Relaxed structures: P63/mmc LiO(10-12) on Fm-3m RbBr(100)

3 cells of LiO(10-12) on 4 of RbBr(100), with [1-210] along [011]; the film is strained by +4.5% and +4.2% in the plane and −2.2% along its normal. The learned potential PET-MAD placed the film on the substrate, for up to three pairs of terminations. DFT then relaxed up to 6 Å on each side of the interface, with the rest of the substrate held and the rest of the film rigid, and the same atoms of each slab alone.

The interface (24 Br, 96 Li, 96 O and 24 Rb atoms), relaxed in r2SCAN+rVV10:
240
Lattice="9.6966 0 0 0 9.6966 0 0 0 50.4" pbc="T T F"
Br 4.847 -0.001 7.372
Br 9.695 -0.001 7.372
Rb 2.424 2.425 7.372
Rb 7.273 2.425 7.372
Br 4.847 4.847 7.372
Br 9.695 4.847 7.372
Rb 2.424 7.273 7.372
Rb 7.273 7.273 7.372
Rb 0.011 0.009 10.787
Rb 4.86 0.009 10.787
Br 2.419 2.424 10.794
Br 7.268 2.424 10.794
Rb 0.011 4.857 10.787
Rb 4.86 4.857 10.787
Br 2.419 7.273 10.794
Br 7.268 7.273 10.794
Br 0 0 14.226
Br 4.848 0 14.226
Rb 2.424 2.424 14.226
Rb 7.272 2.424 14.226
Br 0 4.848 14.226
Br 4.848 4.848 14.226
Rb 2.424 7.272 14.226
Rb 7.272 7.272 14.226
Rb 0 0 17.654
Rb 4.848 0 17.654
Br 2.424 2.424 17.654
Br 7.272 2.424 17.654
Rb 0 4.848 17.654
Rb 4.848 4.848 17.654
Br 2.424 7.272 17.654
Br 7.272 7.272 17.654
Rb 2.415 2.384 21.036
Br 4.884 9.637 21.033
Br 9.642 9.642 21.041
Rb 7.262 2.464 21.107
Br 0.033 4.87 21.114
Br 4.798 4.875 21.105
Rb 2.411 7.292 21.143
Rb 7.267 7.2 21.196
Br 2.406 2.108 24.312
Rb 4.963 0.054 24.41
Rb 9.519 0.091 24.421
Br 7.224 2.456 24.459
Rb 4.532 4.665 24.649
Rb 0.237 4.656 24.683
Br 7.277 7.358 25.185
Br 2.351 7.578 25.246
O 2.297 4.734 26.888
O 8.767 4.822 27.034
O 5.528 4.838 27.054
Li 7.156 9.134 27.143
O 5.474 0.347 27.307
O 8.82 0.368 27.327
Li 0.789 9.142 27.296
Li 3.791 9.135 27.258
Li 7.155 2.305 27.371
O 2.293 0.529 27.532
Li 0.769 2.168 27.641
Li 3.784 2.16 27.614
O 2.285 3.474 27.736
O 5.485 3.457 27.671
O 8.803 3.458 27.688
Li 2.301 6.529 27.678
Li 8.713 6.647 27.731
Li 5.563 6.65 27.755
Li 0.694 4.641 27.907
Li 3.895 4.633 27.898
Li 7.15 4.684 27.875
O 5.489 8.783 28.188
O 8.802 8.803 28.207
O 2.298 8.953 28.4
O 0.702 6.481 28.918
O 3.886 6.478 28.924
O 7.145 6.478 28.964
Li 5.542 0.892 29.217
Li 8.738 0.895 29.234
Li 2.294 0.965 29.398
O 7.139 2.03 29.548
O 0.637 2.044 29.615
O 3.951 2.044 29.605
Li 5.54 3.508 29.649
Li 8.739 3.519 29.659
Li 2.296 3.676 29.693
Li 7.142 8.412 29.717
Li 0.686 8.458 29.727
Li 3.901 8.46 29.717
O 0.699 5.208 29.773
O 3.888 5.201 29.771
O 7.144 5.186 29.782
Li 2.294 6.346 30.094
Li 5.512 6.283 30.102
Li 8.773 6.29 30.098
O 7.139 0.777 30.433
O 0.652 0.791 30.492
O 3.937 0.793 30.486
O 5.522 8.027 31.043
O 8.76 8.028 31.044
O 2.291 8.036 31.055
Li 0.678 2.538 31.468
Li 3.91 2.538 31.468
Li 7.142 2.538 31.468
O 2.296 3.67 31.701
O 5.528 3.67 31.701
O 8.76 3.67 31.701
Li 2.294 0.374 31.821
Li 5.526 0.374 31.821
Li 8.758 0.374 31.821
Li 0.679 5.224 31.822
Li 3.911 5.224 31.822
Li 7.143 5.224 31.822
O 2.292 6.789 31.948
O 5.524 6.789 31.948
O 8.757 6.789 31.948
Li 0.675 7.919 32.183
Li 3.908 7.919 32.183
Li 7.14 7.919 32.183
O 2.291 2.464 32.647
O 5.524 2.464 32.647
O 8.756 2.464 32.647
O 0.676 9.62 33.141
O 3.908 9.62 33.141
O 7.14 9.62 33.141
Li 2.294 4.163 33.609
Li 5.526 4.163 33.609
Li 8.758 4.163 33.609
O 0.68 5.295 33.842
O 3.912 5.295 33.842
O 7.144 5.295 33.842
Li 0.678 1.999 33.962
Li 3.91 1.999 33.962
Li 7.142 1.999 33.962
Li 2.295 6.849 33.963
Li 5.527 6.849 33.963
Li 8.759 6.849 33.963
O 0.676 8.415 34.089
O 3.908 8.415 34.089
O 7.14 8.415 34.089
Li 2.291 9.544 34.324
Li 5.524 9.544 34.324
Li 8.756 9.544 34.324
O 0.675 4.089 34.788
O 3.908 4.089 34.788
O 7.14 4.089 34.788
O 2.292 1.548 35.282
O 5.524 1.548 35.282
O 8.756 1.548 35.282
Li 0.678 5.788 35.75
Li 3.91 5.788 35.75
Li 7.142 5.788 35.75
O 2.296 6.92 35.983
O 5.528 6.92 35.983
O 8.76 6.92 35.983
Li 2.294 3.624 36.103
Li 5.526 3.624 36.103
Li 8.758 3.624 36.103
Li 0.679 8.475 36.104
Li 3.911 8.475 36.104
Li 7.143 8.475 36.104
O 2.292 0.343 36.229
O 5.524 0.343 36.229
O 8.757 0.343 36.229
Li 0.675 1.473 36.465
Li 3.908 1.473 36.465
Li 7.14 1.473 36.465
O 2.291 5.715 36.929
O 5.524 5.715 36.929
O 8.756 5.715 36.929
O 0.676 3.174 37.423
O 3.908 3.174 37.423
O 7.14 3.174 37.423
Li 2.294 7.413 37.891
Li 5.526 7.413 37.891
Li 8.758 7.413 37.891
O 0.68 8.546 38.124
O 3.912 8.546 38.124
O 7.144 8.546 38.124
Li 2.295 0.403 38.245
Li 5.527 0.403 38.245
Li 8.759 0.403 38.245
Li 0.678 5.25 38.244
Li 3.91 5.25 38.244
Li 7.142 5.25 38.244
O 0.676 1.968 38.37
O 3.908 1.968 38.37
O 7.14 1.968 38.37
Li 2.291 3.098 38.606
Li 5.524 3.098 38.606
Li 8.756 3.098 38.606
O 0.678 7.304 39.027
O 3.91 7.304 39.027
O 7.142 7.304 39.027
O 2.294 4.881 39.607
O 5.526 4.881 39.607
O 8.758 4.881 39.607
Li 0.679 9.054 39.946
Li 3.911 9.054 39.946
Li 7.143 9.054 39.946
O 2.297 0.464 40.274
O 5.529 0.464 40.274
O 8.761 0.464 40.274
Li 0.671 2.038 40.381
Li 3.904 2.038 40.381
Li 7.136 2.038 40.381
O 2.297 3.601 40.448
O 5.529 3.601 40.448
O 8.762 3.601 40.448
Li 2.288 6.935 40.352
Li 5.52 6.935 40.352
Li 8.753 6.935 40.352
Li 0.678 4.715 40.755
Li 3.91 4.715 40.755
Li 7.143 4.715 40.755
O 2.296 8.877 41.102
O 5.529 8.877 41.102
O 8.761 8.877 41.102
O 0.685 6.551 41.884
O 3.918 6.551 41.884
O 7.15 6.551 41.884
Li 2.294 1.016 42.245
Li 5.526 1.016 42.245
Li 8.758 1.016 42.245
O 0.676 2.185 42.316
O 3.908 2.185 42.316
O 7.141 2.185 42.316
Li 0.679 8.832 42.268
Li 3.911 8.832 42.268
Li 7.143 8.832 42.268
Li 2.288 3.385 42.444
Li 5.52 3.385 42.444
Li 8.752 3.385 42.444
O 0.687 5.19 42.616
O 3.92 5.19 42.616
O 7.152 5.19 42.616
Li 2.303 6.071 42.81
Li 5.535 6.071 42.81
Li 8.768 6.071 42.81
O 0.678 0.858 43.047
O 3.91 0.858 43.047
O 7.143 0.858 43.047

The strained slab of P63/mmc LiO(10-12) alone (96 Li and 96 O atoms), relaxed in r2SCAN+rVV10:
192
Lattice="9.6966 0 0 0 9.6966 0 0 0 30.24" pbc="T T F"
O 2.289 4.806 7.094
O 5.522 4.807 7.095
O 8.752 4.806 7.095
Li 0.692 9.296 7.306
Li 3.923 9.297 7.307
Li 7.156 9.296 7.306
O 2.307 0.494 7.523
O 5.539 0.493 7.52
O 8.771 0.492 7.52
Li 0.665 2.256 7.692
Li 3.897 2.257 7.692
Li 7.129 2.259 7.689
O 2.285 3.471 7.815
O 5.518 3.471 7.815
O 8.749 3.47 7.814
Li 0.673 4.629 7.901
Li 3.906 4.629 7.902
Li 7.137 4.63 7.906
Li 2.292 6.53 7.878
Li 5.524 6.531 7.879
Li 8.756 6.53 7.879
O 2.307 8.833 8.267
O 5.539 8.834 8.267
O 8.771 8.834 8.267
O 0.675 6.494 9.041
O 3.906 6.494 9.041
O 7.139 6.495 9.041
Li 5.528 0.947 9.389
Li 8.758 0.947 9.389
Li 2.295 0.954 9.392
O 0.676 2.056 9.705
O 3.914 2.056 9.705
O 7.143 2.055 9.705
Li 2.284 3.63 9.751
Li 5.516 3.613 9.752
Li 8.751 3.613 9.752
Li 0.671 8.439 9.78
Li 3.902 8.439 9.78
Li 7.135 8.437 9.781
O 0.676 5.208 9.865
O 3.904 5.208 9.866
O 7.138 5.209 9.866
Li 2.29 6.318 10.207
Li 5.522 6.314 10.207
Li 8.755 6.314 10.207
O 0.677 0.781 10.554
O 3.911 0.78 10.554
O 7.142 0.78 10.554
O 2.288 8.053 11.137
O 5.521 8.052 11.137
O 8.753 8.052 11.137
Li 0.675 2.561 11.557
Li 3.907 2.561 11.557
Li 7.139 2.561 11.557
O 2.292 3.693 11.79
O 5.525 3.693 11.79
O 8.757 3.693 11.79
Li 2.291 0.397 11.91
Li 5.523 0.397 11.91
Li 8.755 0.397 11.91
Li 0.675 5.247 11.911
Li 3.908 5.247 11.911
Li 7.14 5.247 11.911
O 2.289 6.812 12.036
O 5.521 6.812 12.036
O 8.753 6.812 12.036
Li 0.672 7.942 12.272
Li 3.904 7.942 12.272
Li 7.136 7.942 12.272
O 2.288 2.487 12.736
O 5.52 2.487 12.736
O 8.753 2.487 12.736
O 0.672 9.643 13.23
O 3.905 9.643 13.23
O 7.137 9.643 13.23
Li 2.291 4.186 13.698
Li 5.523 4.186 13.698
Li 8.755 4.186 13.698
O 0.676 5.318 13.931
O 3.909 5.318 13.931
O 7.141 5.318 13.931
Li 0.675 2.022 14.051
Li 3.907 2.022 14.051
Li 7.139 2.022 14.051
Li 2.292 6.873 14.052
Li 5.524 6.873 14.052
Li 8.756 6.873 14.052
O 0.673 8.438 14.177
O 3.905 8.438 14.177
O 7.137 8.438 14.177
Li 2.288 9.567 14.413
Li 5.52 9.567 14.413
Li 8.753 9.567 14.413
O 0.672 4.113 14.877
O 3.904 4.113 14.877
O 7.136 4.113 14.877
O 2.288 1.572 15.371
O 5.521 1.572 15.371
O 8.753 1.572 15.371
Li 0.675 5.812 15.839
Li 3.907 5.812 15.839
Li 7.139 5.812 15.839
O 2.292 6.944 16.071
O 5.525 6.944 16.071
O 8.757 6.944 16.071
Li 2.291 3.648 16.192
Li 5.523 3.648 16.192
Li 8.755 3.648 16.192
Li 0.675 8.498 16.192
Li 3.908 8.498 16.192
Li 7.14 8.498 16.192
O 2.289 0.366 16.318
O 5.521 0.366 16.318
O 8.753 0.366 16.318
Li 0.672 1.496 16.553
Li 3.904 1.496 16.553
Li 7.136 1.496 16.553
O 2.288 5.738 17.018
O 5.52 5.738 17.018
O 8.753 5.738 17.018
O 0.672 3.197 17.512
O 3.905 3.197 17.512
O 7.137 3.197 17.512
Li 2.291 7.437 17.98
Li 5.523 7.437 17.98
Li 8.755 7.437 17.98
O 0.676 8.569 18.212
O 3.909 8.569 18.212
O 7.141 8.569 18.212
Li 2.292 0.426 18.333
Li 5.524 0.426 18.333
Li 8.756 0.426 18.333
Li 0.675 5.273 18.333
Li 3.907 5.273 18.333
Li 7.139 5.273 18.333
O 0.673 1.992 18.459
O 3.905 1.992 18.459
O 7.137 1.992 18.459
Li 2.288 3.121 18.694
Li 5.52 3.121 18.694
Li 8.753 3.121 18.694
O 0.674 7.328 19.116
O 3.906 7.328 19.116
O 7.139 7.328 19.116
O 2.291 4.904 19.695
O 5.523 4.904 19.695
O 8.755 4.904 19.695
Li 0.675 9.077 20.035
Li 3.908 9.077 20.035
Li 7.14 9.077 20.035
O 2.293 0.488 20.363
O 5.526 0.488 20.363
O 8.758 0.488 20.363
Li 2.285 6.958 20.441
Li 5.517 6.958 20.441
Li 8.749 6.958 20.441
Li 0.668 2.062 20.469
Li 3.9 2.062 20.469
Li 7.133 2.062 20.469
O 2.294 3.624 20.536
O 5.526 3.624 20.536
O 8.758 3.624 20.536
Li 0.675 4.738 20.843
Li 3.907 4.738 20.843
Li 7.139 4.738 20.843
O 2.293 8.9 21.191
O 5.525 8.9 21.191
O 8.758 8.9 21.191
O 0.682 6.575 21.973
O 3.914 6.575 21.973
O 7.146 6.575 21.973
Li 2.291 1.039 22.333
Li 5.523 1.039 22.333
Li 8.755 1.039 22.333
O 0.673 2.208 22.405
O 3.905 2.208 22.405
O 7.137 2.208 22.405
Li 0.676 8.855 22.356
Li 3.908 8.855 22.356
Li 7.14 8.855 22.356
Li 2.285 3.408 22.533
Li 5.517 3.408 22.533
Li 8.749 3.408 22.533
O 0.684 5.213 22.704
O 3.916 5.213 22.704
O 7.149 5.213 22.704
Li 2.3 6.095 22.899
Li 5.532 6.095 22.899
Li 8.764 6.095 22.899
O 0.675 0.881 23.135
O 3.907 0.881 23.135
O 7.139 0.881 23.135

The interface (24 Br, 96 Li, 96 O and 24 Rb atoms), relaxed in r2SCAN+rVV10:
240
Lattice="9.6966 0 0 0 9.6966 0 0 0 50.4" pbc="T T F"
Br 4.847 -0.001 6.834
Br 9.695 -0.001 6.834
Rb 2.424 2.425 6.834
Rb 7.273 2.425 6.834
Br 4.847 4.847 6.834
Br 9.695 4.847 6.834
Rb 2.424 7.273 6.834
Rb 7.273 7.273 6.834
Rb 0.011 0.009 10.249
Rb 4.86 0.009 10.249
Rb 0.011 4.857 10.249
Rb 4.86 4.857 10.249
Br 2.419 2.424 10.257
Br 7.268 2.424 10.257
Br 2.419 7.273 10.257
Br 7.268 7.273 10.257
Br 0 0 13.688
Br 4.848 0 13.688
Rb 2.424 2.424 13.688
Rb 7.272 2.424 13.688
Br 0 4.848 13.688
Br 4.848 4.848 13.688
Rb 2.424 7.272 13.688
Rb 7.272 7.272 13.688
Rb 0 0 17.116
Rb 4.848 0 17.116
Br 2.424 2.424 17.116
Br 7.272 2.424 17.116
Rb 0 4.848 17.116
Rb 4.848 4.848 17.116
Br 2.424 7.272 17.116
Br 7.272 7.272 17.116
Br 0.019 9.671 20.405
Rb 2.502 2.422 20.508
Rb 7.234 2.424 20.509
Br 0.021 4.827 20.585
Rb 2.43 7.245 20.636
Rb 7.306 7.243 20.634
Br 4.869 9.62 20.561
Br 4.867 4.899 20.653
Rb 0.036 0.271 23.667
Br 2.547 2.454 23.815
Br 7.229 2.463 23.815
Rb 0.041 4.586 24.039
Rb 4.9 9.649 24.106
Rb 4.886 4.739 24.259
Br 2.282 7.162 24.34
Br 7.498 7.158 24.328
Li 8.098 9.045 26.232
Li 1.735 9.059 26.23
O 0.066 0.087 26.338
O 3.304 0.197 26.399
O 6.534 0.193 26.388
Li 3.264 6.887 26.844
Li 6.569 6.884 26.841
Li 0.077 6.753 26.873
Li 4.922 0.433 27.159
O 0.068 8.592 27.27
O 3.29 8.726 27.379
O 6.544 8.728 27.376
O 4.918 6.258 27.727
O 1.678 6.254 27.83
O 8.165 6.254 27.823
Li 0.073 0.984 28.045
Li 3.054 0.971 28.139
Li 6.796 0.974 28.123
O 4.927 1.951 28.424
O 1.621 2.1 28.575
O 8.223 2.102 28.574
O 4.919 5.001 28.597
Li 4.919 8.279 28.64
Li 0.072 3.507 28.725
Li 3.234 3.569 28.655
Li 6.603 3.566 28.654
O 1.69 4.992 28.68
O 8.15 4.993 28.677
Li 1.66 8.341 28.672
Li 8.18 8.339 28.671
Li 3.308 6.11 29.018
Li 6.532 6.108 29.016
Li 0.071 6.102 29.052
O 4.916 0.707 29.324
O 1.626 0.796 29.391
O 8.212 0.798 29.389
O 3.307 7.875 29.949
O 6.534 7.874 29.946
O 0.071 7.891 29.961
Li 4.92 2.412 30.344
Li 1.683 2.462 30.439
Li 8.156 2.463 30.438
O 3.326 3.608 30.65
O 6.516 3.609 30.65
Li 0.071 0.332 30.679
Li 3.3 0.264 30.695
Li 6.537 0.264 30.69
O 0.072 3.634 30.689
Li 1.695 5.109 30.768
Li 4.921 5.066 30.763
Li 8.148 5.11 30.767
O 3.303 6.646 30.861
O 6.538 6.646 30.859
O 0.071 6.659 30.868
Li 1.685 7.818 31.124
Li 4.921 7.809 31.119
Li 8.155 7.819 31.124
O 0.07 2.376 31.563
O 3.303 2.376 31.563
O 6.535 2.376 31.563
O 1.687 9.532 32.057
O 4.919 9.532 32.057
O 8.151 9.532 32.057
Li 0.073 4.075 32.525
Li 3.305 4.075 32.525
Li 6.537 4.075 32.525
O 1.691 5.207 32.758
O 4.923 5.207 32.758
O 8.155 5.207 32.758
Li 1.689 1.911 32.878
Li 4.921 1.911 32.878
Li 8.153 1.911 32.878
Li 0.074 6.761 32.879
Li 3.306 6.761 32.879
Li 6.538 6.761 32.879
O 1.687 8.326 33.004
O 4.919 8.326 33.004
O 8.151 8.326 33.004
Li 0.07 9.456 33.24
Li 3.303 9.456 33.24
Li 6.535 9.456 33.24
O 1.686 4.001 33.704
O 4.919 4.001 33.704
O 8.151 4.001 33.704
O 0.071 1.46 34.198
O 3.303 1.46 34.198
O 6.535 1.46 34.198
Li 1.689 5.7 34.666
Li 4.921 5.7 34.666
Li 8.153 5.7 34.666
O 0.075 6.832 34.899
O 3.307 6.832 34.899
O 6.539 6.832 34.899
Li 0.073 3.536 35.019
Li 3.305 3.536 35.019
Li 6.537 3.536 35.019
Li 1.69 8.386 35.02
Li 4.922 8.386 35.02
Li 8.154 8.386 35.02
O 0.071 0.255 35.145
O 3.303 0.255 35.145
O 6.535 0.255 35.145
Li 1.686 1.385 35.381
Li 4.919 1.385 35.381
Li 8.151 1.385 35.381
O 0.07 5.626 35.845
O 3.303 5.626 35.845
O 6.535 5.626 35.845
O 1.687 3.086 36.339
O 4.919 3.086 36.339
O 8.151 3.086 36.339
Li 0.073 7.325 36.807
Li 3.305 7.325 36.807
Li 6.537 7.325 36.807
O 1.691 8.458 37.04
O 4.923 8.458 37.04
O 8.155 8.458 37.04
Li 0.074 0.315 37.16
Li 3.306 0.315 37.16
Li 6.538 0.315 37.16
Li 1.689 5.162 37.16
Li 4.921 5.162 37.16
Li 8.153 5.162 37.16
O 1.687 1.88 37.286
O 4.919 1.88 37.286
O 8.151 1.88 37.286
Li 0.07 3.01 37.522
Li 3.303 3.01 37.522
Li 6.535 3.01 37.522
O 1.686 7.252 37.986
O 4.919 7.252 37.986
O 8.151 7.252 37.986
O 0.071 4.711 38.48
O 3.303 4.711 38.48
O 6.535 4.711 38.48
Li 1.706 9.004 38.877
Li 4.938 9.004 38.877
Li 8.17 9.004 38.877
O 0.081 0.415 39.164
O 3.313 0.415 39.164
O 6.546 0.415 39.164
Li 0.074 6.842 39.234
Li 3.307 6.842 39.234
Li 6.539 6.842 39.234
Li 1.67 1.964 39.325
Li 4.902 1.964 39.325
Li 8.135 1.964 39.325
O 0.062 3.497 39.408
O 3.294 3.497 39.408
O 6.526 3.497 39.408
Li 1.673 4.655 39.692
Li 4.905 4.655 39.692
Li 8.137 4.655 39.692
O 0.108 8.824 39.989
O 3.34 8.824 39.989
O 6.572 8.824 39.989
O 1.666 6.408 40.629
O 4.898 6.408 40.629
O 8.13 6.408 40.629
Li 0.136 0.784 41.124
Li 3.368 0.784 41.124
Li 6.601 0.784 41.124
Li 1.763 8.442 41.192
Li 4.995 8.442 41.192
Li 8.227 8.442 41.192
O 1.625 2.079 41.349
O 4.857 2.079 41.349
O 8.089 2.079 41.349
Li 3.221 3.285 41.379
Li 6.454 3.285 41.379
Li 9.686 3.285 41.379
O 1.673 5.221 41.611
O 4.905 5.221 41.611
O 8.138 5.221 41.611
Li 0.051 6.34 41.712
Li 3.283 6.34 41.712
Li 6.515 6.34 41.712
O 1.768 0.741 42.033
O 5 0.741 42.033
O 8.232 0.741 42.033
O 3.117 8.177 42.745
O 6.349 8.177 42.745
O 9.582 8.177 42.745
Li 1.459 9.12 43.347
Li 4.691 9.12 43.347
Li 7.923 9.12 43.347
Li 1.662 6.154 43.406
Li 4.894 6.154 43.406
Li 8.127 6.154 43.406
O 0.043 6.928 43.586
O 3.276 6.928 43.586
O 6.508 6.928 43.586

The strained slab of P63/mmc LiO(10-12) alone (96 Li and 96 O atoms), relaxed in r2SCAN+rVV10:
192
Lattice="9.6966 0 0 0 9.6966 0 0 0 30.72" pbc="T T F"
Li 1.717 9.259 6.655
Li 8.133 9.258 6.655
O 0.077 0.203 6.811
O 3.348 0.188 6.842
O 6.503 0.189 6.843
Li 4.925 1.032 7.011
Li 0.075 6.745 7.38
Li 3.341 6.877 7.405
Li 6.505 6.877 7.405
O 0.076 8.599 7.606
O 3.232 8.704 7.78
O 6.615 8.704 7.78
O 1.702 6.273 8.268
O 4.923 6.272 8.275
O 8.143 6.273 8.268
Li 0.075 1.022 8.517
Li 3.155 0.893 8.618
Li 6.693 0.893 8.619
O 4.924 2.005 8.819
Li 4.924 8.49 8.943
O 1.66 2.082 9.02
O 8.186 2.081 9.021
Li 3.244 3.568 9.107
Li 6.592 3.566 9.107
O 1.696 5.017 9.128
O 4.921 5.003 9.114
O 8.148 5.016 9.127
Li 1.652 8.363 9.076
Li 8.194 8.363 9.077
Li 0.071 3.517 9.152
Li 0.073 6.1 9.523
Li 3.324 6.137 9.518
Li 6.52 6.136 9.517
O 4.923 0.764 9.726
O 1.647 0.781 9.836
O 8.2 0.78 9.836
O 0.073 7.902 10.397
O 3.284 7.912 10.409
O 6.559 7.912 10.409
Li 4.921 2.422 10.782
Li 1.687 2.462 10.876
Li 8.154 2.462 10.877
Li 0.073 0.324 11.119
O 0.073 3.65 11.123
O 3.327 3.628 11.095
O 6.516 3.628 11.095
Li 3.28 0.256 11.155
Li 6.562 0.256 11.154
Li 1.702 5.121 11.216
Li 4.922 5.066 11.213
Li 8.142 5.12 11.216
O 0.073 6.678 11.315
O 3.295 6.683 11.324
O 6.548 6.682 11.324
Li 4.922 7.833 11.53
Li 1.68 7.838 11.562
Li 8.163 7.838 11.562
O 0.072 2.398 12.005
O 3.304 2.398 12.005
O 6.536 2.398 12.005
O 1.688 9.554 12.499
O 4.921 9.554 12.499
O 8.153 9.554 12.499
Li 0.074 4.097 12.967
Li 3.307 4.097 12.967
Li 6.539 4.097 12.967
O 1.692 5.229 13.2
O 4.925 5.229 13.2
O 8.157 5.229 13.2
Li 1.69 1.933 13.32
Li 4.923 1.933 13.32
Li 8.155 1.933 13.32
Li 0.075 6.783 13.32
Li 3.307 6.783 13.32
Li 6.54 6.783 13.32
O 1.689 8.348 13.446
O 4.921 8.348 13.446
O 8.153 8.348 13.446
Li 0.072 9.478 13.682
Li 3.304 9.478 13.682
Li 6.536 9.478 13.682
O 1.688 4.023 14.146
O 4.92 4.023 14.146
O 8.152 4.023 14.146
O 0.072 1.483 14.64
O 3.304 1.483 14.64
O 6.537 1.483 14.64
Li 1.691 5.722 15.108
Li 4.923 5.722 15.108
Li 8.155 5.722 15.108
O 0.076 6.854 15.341
O 3.308 6.854 15.341
O 6.541 6.854 15.341
Li 0.074 3.558 15.461
Li 3.307 3.558 15.461
Li 6.539 3.558 15.461
Li 1.691 8.409 15.461
Li 4.923 8.409 15.461
Li 8.156 8.409 15.461
O 0.073 0.277 15.587
O 3.305 0.277 15.587
O 6.537 0.277 15.587
Li 1.688 1.407 15.823
Li 4.92 1.407 15.823
Li 8.152 1.407 15.823
O 0.072 5.649 16.287
O 3.304 5.649 16.287
O 6.536 5.649 16.287
O 1.688 3.108 16.781
O 4.921 3.108 16.781
O 8.153 3.108 16.781
Li 0.074 7.348 17.249
Li 3.307 7.348 17.249
Li 6.539 7.348 17.249
O 1.692 8.48 17.481
O 4.925 8.48 17.481
O 8.157 8.48 17.481
Li 0.075 0.337 17.602
Li 3.307 0.337 17.602
Li 6.54 0.337 17.602
Li 1.69 5.184 17.602
Li 4.923 5.184 17.602
Li 8.155 5.184 17.602
O 1.689 1.902 17.728
O 4.921 1.902 17.728
O 8.153 1.902 17.728
Li 0.072 3.032 17.964
Li 3.304 3.032 17.964
Li 6.536 3.032 17.964
O 1.688 7.274 18.428
O 4.92 7.274 18.428
O 8.152 7.274 18.428
O 0.072 4.733 18.922
O 3.304 4.733 18.922
O 6.537 4.733 18.922
Li 1.707 9.026 19.319
Li 4.939 9.026 19.319
Li 8.171 9.026 19.319
O 0.083 0.437 19.606
O 3.315 0.437 19.606
O 6.547 0.437 19.606
Li 0.076 6.864 19.676
Li 3.308 6.864 19.676
Li 6.54 6.864 19.676
Li 1.672 1.986 19.767
Li 4.904 1.986 19.767
Li 8.136 1.986 19.767
O 0.063 3.519 19.85
O 3.296 3.519 19.85
O 6.528 3.519 19.85
Li 1.675 4.678 20.134
Li 4.907 4.678 20.134
Li 8.139 4.678 20.134
O 0.11 8.846 20.431
O 3.342 8.846 20.431
O 6.574 8.846 20.431
O 1.668 6.43 21.07
O 4.9 6.43 21.07
O 8.132 6.43 21.07
Li 0.138 0.806 21.566
Li 3.37 0.806 21.566
Li 6.602 0.806 21.566
Li 1.764 8.464 21.634
Li 4.996 8.464 21.634
Li 8.228 8.464 21.634
O 1.626 2.101 21.79
O 4.858 2.101 21.79
O 8.091 2.101 21.79
Li 3.223 3.307 21.821
Li 6.455 3.307 21.821
Li 9.687 3.307 21.821
O 1.675 5.244 22.052
O 4.907 5.244 22.052
O 8.139 5.244 22.052
Li 0.052 6.362 22.154
Li 3.284 6.362 22.154
Li 6.517 6.362 22.154
O 1.769 0.763 22.475
O 5.001 0.763 22.475
O 8.233 0.763 22.475
O 3.119 8.199 23.187
O 6.351 8.199 23.187
O 9.583 8.199 23.187
Li 1.664 6.176 23.848
Li 4.896 6.176 23.848
Li 8.128 6.176 23.848
Li 1.461 9.142 23.789
Li 4.693 9.142 23.789
Li 7.925 9.142 23.789
O 0.045 6.951 24.028
O 3.277 6.951 24.028
O 6.509 6.951 24.028
